Relaxed crystal structures

UO2Cl2·H2O (P21/m), relaxed in r2SCAN+rVV10:
{"group": "P2_1/m", "cell": {"a": 5.359, "b": 8.632, "c": 5.882, "beta": 99.22}, "sites": [["U", "2e", 0.0642, 0.25, 0.0968], ["O", "2e", 0.3237, 0.25, 0.9498], ["O", "2e", 0.338, 0.25, 0.4728], ["O", "2e", 0.8043, 0.25, 0.2431], ["H", "4f", 0.4258, 0.1609, 0.5469], ["Cl", "4f", 0.1869, 0.5522, 0.2434]]}

UO2(OH)2 (P21/c), relaxed in r2SCAN+rVV10:
{"group": "P2_1/c", "cell": {"a": 5.499, "b": 5.399, "c": 6.398, "beta": 112.46}, "sites": [["U", "2a", 0, 0, 0], ["O", "4e", 0.2993, 0.8204, 0.0981], ["O", "4e", 0.1807, 0.2563, 0.3068], ["H", "4e", 0.372, 0.2749, 0.3522]]}

NaUO3(OH) (R3m), relaxed in r2SCAN+rVV10:
{"group": "R3m", "cell": {"a": 3.993, "c": 17.098}, "sites": [["U", "3a", 0, 0, 0], ["Na", "3a", 0, 0, 0.5043], ["O", "3a", 0, 0, 0.1093], ["O", "3a", 0, 0, 0.8901], ["O", "3a", 0, 0, 0.3142], ["O", "3a", 0, 0, 0.7046], ["H", "3a", 0, 0, 0.7612]]}

UO2(OH)2 (Aea2), relaxed in r2SCAN+rVV10:
{"group": "Aea2", "cell": {"a": 6.271, "b": 6.281, "c": 8.542}, "sites": [["U", "4a", 0, 0, 0], ["O", "4a", 0, 0, 0.2083], ["O", "4a", 0, 0, 0.7869], ["O", "8b", 0.3165, 0.1835, 0.0241], ["H", "8b", 0.365, 0.135, 0.1274]]}

UO2(OH)2·H2O (Cm), relaxed in r2SCAN+rVV10:
{"group": "Cm", "cell": {"a": 8.848, "b": 8.845, "c": 6.353, "beta": 110.25}, "sites": [["U", "4b", 0.25, 0.2494, 0], ["O", "4b", 0.3243, 0.2523, 0.298], ["O", "4b", 0.1737, 0.2457, 0.6957], ["O", "2a", 0.1868, 0, 0.0309], ["O", "2a", 0.8269, 0, 0.0224], ["O", "4b", 0.5064, 0.1749, 0.0245], ["O", "2a", 0.0957, 0, 0.3911], ["O", "2a", 0.5973, 0, 0.4115], ["H", "2a", 0.1741, 0, 0.1806], ["H", "2a", 0.9138, 0, 0.172], ["H", "4b", 0.5413, 0.1166, 0.1644], ["H", "4b", 0.1195, 0.0883, 0.4891], ["H", "4b", 0.6262, 0.0879, 0.5095]]}

U(OH)3Cl (R3m), relaxed in r2SCAN+rVV10:
{"group": "R3m", "cell": {"a": 6.785, "c": 6.936}, "sites": [["U", "3a", 0, 0, 0], ["O", "9b", 0.1463, 0.8537, 0.7704], ["H", "9b", 0.1081, 0.8919, 0.6441], ["Cl", "3a", 0, 0, 0.4054]]}

UO2(OH)2 (P21/c), no spin, relaxed in r2SCAN+rVV10:
{"group": "P2_1/c", "cell": {"a": 5.499, "b": 5.399, "c": 6.398, "beta": 112.45}, "sites": [["U", "2a", 0, 0, 0], ["O", "4e", 0.1807, 0.2437, 0.8068], ["O", "4e", 0.2993, 0.6796, 0.5981], ["H", "4e", 0.372, 0.2251, 0.8522]]}

UO(OH)Cl·H2O (P1), relaxed in r2SCAN+rVV10:
{"group": "P1", "cell": {"a": 3.841, "b": 3.839, "c": 7.689, "alpha": 104.91, "beta": 104.83, "gamma": 64.16}, "sites": [["U", "1a", 0, 0, 0], ["O", "1a", 0.7128, 0.6865, 0.1299], ["H", "1a", 0.8119, 0.7709, 0.2557], ["O", "1a", 0.3075, 0.2801, 0.9415], ["Cl", "1a", 0.8396, 0.8131, 0.6266], ["O", "1a", 0.1332, 0.1043, 0.3437], ["H", "1a", 0.9855, 0.3272, 0.4297], ["H", "1a", 0.3671, 0.9675, 0.4283]]}

U3O7(OH)4 (P1), relaxed in r2SCAN+rVV10:
{"group": "P1", "cell": {"a": 7.315, "b": 7.319, "c": 5.418, "alpha": 102.77, "beta": 65.26, "gamma": 120.72}, "sites": [["U", "1a", 0.374, 0.9935, 0], ["U", "1a", 0.0227, 0.3717, -0.0129], ["U", "1a", 0.6317, 0.6482, -0.0095], ["O", "1a", 0.2522, -0.0218, 0.3594], ["O", "1a", 0.9308, 0.4066, 0.3438], ["O", "1a", 0.5024, 0.6368, 0.349], ["O", "1a", 0.5243, 1.0414, 0.6427], ["O", "1a", 0.0959, 0.297, 0.6362], ["O", "1a", 0.7731, 0.6718, 0.631], ["O", "1a", 0.3512, 0.6703, 0.9492], ["O", "1a", 0.7129, 0.0098, 0.0796], ["O", "1a", 0.9856, 0.7479, 0.0487], ["O", "1a", 0.256, 0.2683, 0.0577], ["O", "1a", 0.6542, 0.3429, 0.0717], ["H", "1a", 0.6477, 0.0119, 0.2798], ["H", "1a", 0.9236, 0.7355, 0.2471], ["H", "1a", 0.2004, 0.2767, 0.2574], ["H", "1a", 0.6019, 0.3549, 0.2685]]}

UO2(OH)2·H2O (Pnc2), no spin, relaxed in r2SCAN+rVV10:
{"group": "Pnc2", "cell": {"a": 6.667, "b": 5.364, "c": 6.309}, "sites": [["U", "2a", 0, 0, 0], ["O", "2b", 0.5, 0, 0.3557], ["O", "4c", 0.1504, 0.2403, 0.2517], ["O", "4c", 0.2174, 0.6974, 0.5134], ["H", "4c", 0.2868, 0.1766, 0.2819], ["H", "4c", 0.4185, 0.6079, 0.9459]]}

UO3·H2O (Cc), no spin, relaxed in r2SCAN+rVV10:
{"group": "Ia", "cell": {"a": 8.244, "b": 6.348, "c": 5.616, "beta": 100.36}, "sites": [["U", "4a", 0, -0.0047, 0], ["O", "4a", 0.0007, 0.2056, 0.2364], ["O", "4a", 0.0486, 0.7484, 0.3203], ["O", "4a", 0.2536, 0.0603, 0.0432], ["O", "4a", 0.3045, 0.0135, 0.5861], ["H", "4a", 0.2547, 0.1525, 0.5543], ["H", "4a", 0.2184, 0.9113, 0.5303]]}

UO2(OH)2·H2O (Pnc2), relaxed in r2SCAN+rVV10:
{"group": "Pnc2", "cell": {"a": 6.667, "b": 5.364, "c": 6.309}, "sites": [["U", "2a", 0, 0, 0], ["O", "2b", 0.5, 0, 0.3557], ["O", "4c", 0.1504, 0.2403, 0.2517], ["O", "4c", 0.2174, 0.6974, 0.5134], ["H", "4c", 0.2868, 0.1766, 0.2819], ["H", "4c", 0.4185, 0.6079, 0.9459]]}

UO2(OH)2·H2O (Pnc2), relaxed in r2SCAN+D4:
{"group": "Pnc2", "cell": {"a": 6.658, "b": 5.4, "c": 6.356}, "sites": [["U", "2a", 0, 0, 0], ["O", "2b", 0.5, 0, 0.3564], ["O", "4c", 0.1478, 0.2394, 0.2523], ["O", "4c", 0.2198, 0.6918, 0.5117], ["H", "4c", 0.2842, 0.1769, 0.2822], ["H", "4c", 0.4194, 0.6079, 0.9458]]}

UO2(OH)2·H2O (P21/m), relaxed in r2SCAN+rVV10:
{"group": "P2_1/m", "cell": {"a": 5.149, "b": 7.401, "c": 6.102, "beta": 105.25}, "sites": [["U", "2e", 0.9548, 0.25, 0.0795], ["O", "2e", 0.6132, 0.25, 0.9013], ["O", "2e", 0.2935, 0.25, 0.2439], ["O", "2e", 0.856, 0.25, 0.4516], ["O", "4f", 0.896, 0.9478, 0.177], ["H", "4f", 0.9201, 0.1477, 0.5537], ["H", "4f", 0.7104, 0.9142, 0.1671]]}

UO2(OH)2·H2O (C2/c), relaxed in r2SCAN+rVV10:
{"group": "C2/c", "cell": {"a": 13.209, "b": 5.408, "c": 6.354, "beta": 106.55}, "sites": [["U", "4d", 0.25, 0.25, 0.5], ["O", "8f", 0.868, 0.0661, 0.0468], ["O", "8f", 0.8251, 0.4881, 0.308], ["O", "4e", 0, 0.6853, 0.25], ["H", "8f", 0.897, 0.5445, 0.311], ["H", "8f", 0.9575, 0.799, 0.1404]]}
